Relaxed structures: Pnnm PtO2(010) on Fd-3m La2Zr2O7(110)

6 cells of PtO2(010) on 1 of La2Zr2O7(110), with [102] along [1-10]; the film is strained by −1.3% and −2.2% in the plane and +2.5% along its normal. The learned potential PET-MAD placed the film on the substrate, for up to three pairs of terminations. DFT then relaxed up to 6 Å on each side of the interface, with the rest of the substrate held and the rest of the film rigid, and the same atoms of each slab alone.

The interface (20 La, 190 O, 60 Pt and 20 Zr atoms), relaxed in r2SCAN+rVV10:
290
Lattice="7.6252 0 0 0 10.7837 0 0 0 57.6" pbc="T T F"
O 1.7 8.136 7.115
O 5.925 8.134 7.121
La 3.809 9.623 7.343
Zr 0 9.255 7.441
O 1.493 0.008 7.668
O 6.132 0.007 7.667
O 3.814 0.68 8.989
La 1.927 6.744 9.121
La 5.697 6.744 9.115
O 0 2.134 9.209
O 3.813 5.228 9.198
O 3.81 8.34 9.154
Zr 1.81 1.202 9.284
Zr 5.815 1.199 9.283
O 0 5.549 9.267
O 0.003 8.571 9.274
O 2.254 2.711 10.66
O 5.368 2.712 10.656
O 1.597 10.747 10.806
O 6.027 10.748 10.808
Zr 3.811 4.118 10.967
La 7.624 4.053 10.961
La 3.812 9.314 11.196
Zr 0 9.361 11.187
O 1.597 8.108 11.448
O 6.028 8.105 11.444
O 2.242 5.39 11.47
O 5.381 5.387 11.476
O 3.813 0 13.006
La 1.906 1.348 13.006
La 5.719 1.348 13.006
O 0 2.696 13.006
O 3.813 3.158 13.006
O 0 5.854 13.006
Zr 1.906 6.74 13.006
Zr 5.719 6.74 13.006
O 3.813 7.626 13.006
O 0 10.322 13.006
O 2.233 5.392 14.586
O 5.392 5.392 14.586
O 1.579 8.088 14.586
O 6.046 8.088 14.586
La 0 4.044 14.912
Zr 3.813 4.044 14.912
Zr 0 9.436 14.912
La 3.813 9.436 14.912
O 1.579 0 15.239
O 6.046 0 15.239
O 2.233 2.696 15.239
O 5.392 2.696 15.239
O 3.813 0.462 16.819
Zr 1.906 1.348 16.819
Zr 5.719 1.348 16.819
O 0 2.234 16.819
O 3.813 4.93 16.819
O 0 5.392 16.819
La 1.906 6.74 16.819
La 5.719 6.74 16.819
O 3.813 8.088 16.819
O 0 8.55 16.819
O 1.579 0 18.398
O 6.046 0 18.398
O 2.233 2.696 18.398
O 5.392 2.696 18.398
La 0 4.044 18.725
Zr 3.813 4.044 18.725
Zr 0 9.436 18.725
La 3.813 9.436 18.725
O 2.233 5.392 19.052
O 5.392 5.392 19.052
O 1.579 8.088 19.052
O 6.046 8.088 19.052
O 3.813 0 20.631
La 1.906 1.348 20.631
La 5.719 1.348 20.631
O 0 2.696 20.631
O 3.813 3.158 20.631
O 0 5.854 20.631
Zr 1.906 6.74 20.631
Zr 5.719 6.74 20.631
O 3.813 7.626 20.631
O 0 10.322 20.631
O 1.545 8.213 22.043
O 2.27 5.393 22.155
O 5.378 5.447 22.244
O 6.022 8.114 22.231
La 3.751 9.246 22.477
Zr 7.608 9.397 22.518
La 0.085 4.112 22.594
Zr 3.791 4.101 22.626
O 5.956 0.069 22.699
O 5.479 2.79 22.84
O 1.627 0.019 22.85
O 2.214 2.726 22.898
Zr 5.82 1.352 24.234
Zr 1.857 1.293 24.365
O 0.039 5.473 24.413
La 5.657 6.575 24.401
O 0.128 8.312 24.41
O 3.783 5.112 24.464
O 0.032 2.144 24.559
O 3.816 8.207 24.606
O 3.868 1.171 24.834
La 1.914 6.574 25.003
O 6.118 10.387 25.256
O 1.674 10.463 25.623
Zr 7.621 9.371 26.123
La 4.017 9.945 26.326
O 0.746 7.613 27.041
O 5.411 6.049 27.516
O 5.937 9.028 27.484
O 2.837 2.454 27.595
O 0.332 4.243 27.559
O 5.495 0.94 27.693
O 3.148 8.121 27.652
O 0.667 10.235 27.954
Pt 1.356 3.089 28.738
Pt 6.502 4.867 28.696
Pt 4.046 6.705 28.737
Pt 1.46 8.525 28.7
Pt 3.898 1.384 28.802
Pt 6.497 10.358 28.817
O 2.372 7.12 29.785
O 2.308 1.788 29.913
O 4.96 2.695 29.941
O 7.462 3.613 29.916
O 2.393 4.465 29.875
O 4.952 5.352 29.872
O 7.452 6.277 29.877
O 4.885 8.076 29.944
O 7.475 8.949 29.859
O 4.843 10.73 29.864
O 7.426 0.916 29.99
O 2.348 9.824 29.993
Pt 3.996 4.067 31.047
Pt 1.446 5.853 31.009
Pt 6.527 7.65 31.031
Pt 1.429 0.469 31.081
Pt 6.537 2.295 31.091
Pt 3.966 9.445 31.078
O 3.06 5.459 32.131
O 0.524 7.245 32.125
O 3.05 0.055 32.184
O 0.518 1.86 32.195
O 5.589 3.669 32.188
O 5.605 9.034 32.161
O 5.6 0.962 32.258
O 3.065 2.766 32.261
O 0.53 4.571 32.267
O 5.604 6.356 32.258
O 3.047 8.128 32.253
O 0.506 9.932 32.258
Pt 3.976 1.358 33.36
Pt 1.439 3.16 33.362
Pt 6.519 4.959 33.36
Pt 3.973 6.745 33.355
Pt 1.428 8.537 33.353
Pt 6.515 10.338 33.357
O 2.346 1.749 34.445
O 7.43 3.546 34.445
O 4.888 5.343 34.445
O 2.346 7.141 34.445
O 7.43 8.938 34.445
O 4.888 10.735 34.445
O 7.432 0.848 34.579
O 4.89 2.646 34.579
O 2.348 4.443 34.579
O 7.432 6.24 34.579
O 4.89 8.037 34.579
O 2.348 9.835 34.579
Pt 1.44 0.469 35.673
Pt 6.524 2.266 35.673
Pt 3.982 4.063 35.673
Pt 1.44 5.861 35.673
Pt 6.524 7.658 35.673
Pt 3.982 9.455 35.673
O 3.076 0.093 36.764
O 0.534 1.89 36.764
O 5.617 3.687 36.764
O 3.076 5.485 36.764
O 0.534 7.282 36.764
O 5.617 9.079 36.764
O 5.616 0.991 36.895
O 3.074 2.788 36.895
O 0.532 4.585 36.895
O 5.616 6.383 36.895
O 3.074 8.18 36.895
O 0.532 9.977 36.895
Pt 3.984 1.371 37.991
Pt 1.442 3.169 37.991
Pt 6.526 4.966 37.991
Pt 3.984 6.763 37.991
Pt 1.442 8.56 37.991
Pt 6.526 10.358 37.991
O 2.346 1.749 39.083
O 7.43 3.546 39.083
O 4.888 5.343 39.083
O 2.346 7.141 39.083
O 7.43 8.938 39.083
O 4.888 10.735 39.083
O 7.432 0.848 39.218
O 4.89 2.646 39.218
O 2.348 4.443 39.218
O 7.432 6.24 39.218
O 4.89 8.037 39.218
O 2.348 9.835 39.218
Pt 1.44 0.469 40.312
Pt 6.524 2.266 40.312
Pt 3.982 4.063 40.312
Pt 1.44 5.861 40.312
Pt 6.524 7.658 40.312
Pt 3.982 9.455 40.312
O 3.076 0.093 41.402
O 0.534 1.89 41.402
O 5.617 3.687 41.402
O 3.076 5.485 41.402
O 0.534 7.282 41.402
O 5.617 9.079 41.402
O 5.616 0.991 41.534
O 3.074 2.788 41.534
O 0.532 4.585 41.534
O 5.616 6.383 41.534
O 3.074 8.18 41.534
O 0.532 9.977 41.534
Pt 3.984 1.371 42.63
Pt 1.442 3.169 42.63
Pt 6.526 4.966 42.63
Pt 3.984 6.763 42.63
Pt 1.442 8.56 42.63
Pt 6.526 10.358 42.63
O 2.346 1.749 43.722
O 7.43 3.546 43.722
O 4.888 5.343 43.722
O 2.346 7.141 43.722
O 7.43 8.938 43.722
O 4.888 10.735 43.722
O 7.432 0.848 43.856
O 4.89 2.646 43.856
O 2.348 4.443 43.856
O 7.432 6.24 43.856
O 4.89 8.037 43.856
O 2.348 9.835 43.856
Pt 1.44 0.469 44.95
Pt 6.524 2.266 44.95
Pt 3.982 4.063 44.95
Pt 1.44 5.861 44.95
Pt 6.524 7.658 44.95
Pt 3.982 9.455 44.95
O 3.071 0.079 46.047
O 0.529 1.876 46.047
O 5.612 3.674 46.047
O 3.071 5.471 46.047
O 0.529 7.268 46.047
O 5.612 9.065 46.047
O 5.599 0.961 46.127
O 3.058 2.759 46.127
O 0.516 4.556 46.127
O 5.599 6.353 46.127
O 3.058 8.151 46.127
O 0.516 9.948 46.127
Pt 3.988 1.378 47.25
Pt 1.446 3.175 47.25
Pt 6.53 4.972 47.25
Pt 3.988 6.77 47.25
Pt 1.446 8.567 47.25
Pt 6.53 10.364 47.25
O 4.938 0.026 48.45
O 7.469 0.903 48.363
O 2.396 1.824 48.45
O 4.928 2.701 48.363
O 7.479 3.621 48.45
O 2.386 4.498 48.363
O 4.938 5.418 48.45
O 7.469 6.295 48.363
O 2.396 7.216 48.45
O 4.928 8.092 48.363
O 7.479 9.013 48.45
O 2.386 9.89 48.363
Pt 1.409 0.42 49.51
Pt 6.493 2.217 49.51
Pt 3.951 4.014 49.51
Pt 1.409 5.812 49.51
Pt 6.493 7.609 49.51
Pt 3.951 9.406 49.51
O 0.349 1.617 50.64
O 5.433 3.415 50.64
O 2.891 5.212 50.64
O 0.349 7.009 50.64
O 5.433 8.806 50.64
O 2.891 10.604 50.64

The strained slab of Pnnm PtO2(010) alone (120 O and 60 Pt atoms), relaxed in r2SCAN+rVV10:
180
Lattice="7.6252 0 0 0 10.7837 0 0 0 36" pbc="T T F"
O 5.279 0.457 6.471
O 2.737 2.255 6.471
O 0.196 4.052 6.47
O 5.28 5.849 6.471
O 2.738 7.647 6.472
O 0.195 9.444 6.472
Pt 3.811 1.083 7.601
Pt 1.269 2.88 7.601
Pt 6.353 4.677 7.602
Pt 3.811 6.474 7.602
Pt 1.269 8.272 7.602
Pt 6.352 10.069 7.602
O 7.333 0.659 8.739
O 2.241 1.555 8.75
O 4.792 2.456 8.738
O 2.249 4.253 8.738
O 7.334 6.05 8.738
O 4.791 7.847 8.738
O 2.251 9.646 8.738
O 7.326 3.353 8.751
O 4.784 5.15 8.751
O 2.242 6.948 8.751
O 7.325 8.746 8.751
O 4.782 10.543 8.751
Pt 1.312 0.232 9.897
Pt 6.396 2.031 9.897
Pt 3.854 3.828 9.896
Pt 1.313 5.625 9.896
Pt 6.397 7.422 9.896
Pt 3.855 9.219 9.897
O 0.384 1.613 11.008
O 5.466 3.41 11.008
O 2.925 5.208 11.008
O 0.384 7.005 11.007
O 5.468 8.801 11.008
O 2.925 10.599 11.007
O 5.474 0.72 11.107
O 2.933 2.517 11.107
O 0.39 4.314 11.106
O 5.474 6.111 11.106
O 2.932 7.908 11.106
O 0.389 9.705 11.106
Pt 3.845 1.113 12.201
Pt 1.303 2.91 12.201
Pt 6.387 4.707 12.201
Pt 3.845 6.505 12.201
Pt 1.303 8.302 12.201
Pt 6.387 10.099 12.201
O 2.215 1.505 13.287
O 7.299 3.302 13.287
O 4.757 5.099 13.287
O 2.215 6.897 13.287
O 7.299 8.694 13.287
O 4.757 10.491 13.287
O 7.301 0.604 13.422
O 4.759 2.401 13.422
O 2.217 4.199 13.422
O 7.301 5.996 13.422
O 4.759 7.793 13.422
O 2.217 9.591 13.422
Pt 1.309 0.225 14.516
Pt 6.393 2.022 14.516
Pt 3.851 3.819 14.516
Pt 1.309 5.617 14.516
Pt 6.393 7.414 14.516
Pt 3.851 9.211 14.516
O 0.403 1.646 15.607
O 5.487 3.443 15.607
O 2.945 5.24 15.607
O 0.403 7.038 15.607
O 5.487 8.835 15.607
O 2.945 10.632 15.607
O 5.485 0.747 15.738
O 2.943 2.544 15.738
O 0.402 4.341 15.738
O 5.485 6.139 15.738
O 2.943 7.936 15.738
O 0.402 9.733 15.738
Pt 3.853 1.127 16.834
Pt 1.311 2.925 16.834
Pt 6.395 4.722 16.834
Pt 3.853 6.519 16.834
Pt 1.311 8.316 16.834
Pt 6.395 10.114 16.834
O 2.215 1.505 17.926
O 7.299 3.302 17.926
O 4.757 5.099 17.926
O 2.215 6.897 17.926
O 7.299 8.694 17.926
O 4.757 10.491 17.926
O 7.301 0.604 18.061
O 4.759 2.401 18.061
O 2.217 4.199 18.061
O 7.301 5.996 18.061
O 4.759 7.793 18.061
O 2.217 9.591 18.061
Pt 1.309 0.225 19.155
Pt 6.393 2.022 19.155
Pt 3.851 3.819 19.155
Pt 1.309 5.617 19.155
Pt 6.393 7.414 19.155
Pt 3.851 9.211 19.155
O 0.403 1.646 20.245
O 5.487 3.443 20.245
O 2.945 5.24 20.245
O 0.403 7.038 20.245
O 5.487 8.835 20.245
O 2.945 10.632 20.245
O 5.485 0.747 20.377
O 2.943 2.544 20.377
O 0.402 4.341 20.377
O 5.485 6.139 20.377
O 2.943 7.936 20.377
O 0.402 9.733 20.377
Pt 3.853 1.127 21.472
Pt 1.311 2.925 21.472
Pt 6.395 4.722 21.472
Pt 3.853 6.519 21.472
Pt 1.311 8.316 21.472
Pt 6.395 10.114 21.472
O 2.215 1.505 22.564
O 7.299 3.302 22.564
O 4.757 5.099 22.564
O 2.215 6.897 22.564
O 7.299 8.694 22.564
O 4.757 10.491 22.564
O 7.301 0.604 22.699
O 4.759 2.401 22.699
O 2.217 4.199 22.699
O 7.301 5.996 22.699
O 4.759 7.793 22.699
O 2.217 9.591 22.699
Pt 1.309 0.225 23.793
Pt 6.393 2.022 23.793
Pt 3.851 3.819 23.793
Pt 1.309 5.617 23.793
Pt 6.393 7.414 23.793
Pt 3.851 9.211 23.793
O 0.398 1.632 24.89
O 5.481 3.429 24.89
O 2.94 5.227 24.89
O 0.398 7.024 24.89
O 5.481 8.821 24.89
O 2.94 10.619 24.89
O 5.469 0.717 24.97
O 2.927 2.515 24.97
O 0.385 4.312 24.97
O 5.469 6.109 24.97
O 2.927 7.907 24.97
O 0.385 9.704 24.97
Pt 3.857 1.134 26.093
Pt 1.315 2.931 26.093
Pt 6.399 4.728 26.093
Pt 3.857 6.526 26.093
Pt 1.315 8.323 26.093
Pt 6.399 10.12 26.093
O 7.338 0.659 27.206
O 4.797 2.457 27.206
O 2.255 4.254 27.206
O 7.338 6.051 27.206
O 4.797 7.848 27.206
O 2.255 9.646 27.206
O 2.265 1.58 27.292
O 7.348 3.377 27.292
O 4.807 5.174 27.292
O 2.265 6.972 27.292
O 7.348 8.769 27.292
O 4.807 10.566 27.292
Pt 1.278 0.176 28.353
Pt 6.362 1.973 28.353
Pt 3.82 3.77 28.353
Pt 1.278 5.568 28.353
Pt 6.362 7.365 28.353
Pt 3.82 9.162 28.353
O 0.218 1.373 29.483
O 5.302 3.171 29.483
O 2.76 4.968 29.483
O 0.218 6.765 29.483
O 5.302 8.562 29.483
O 2.76 10.36 29.483
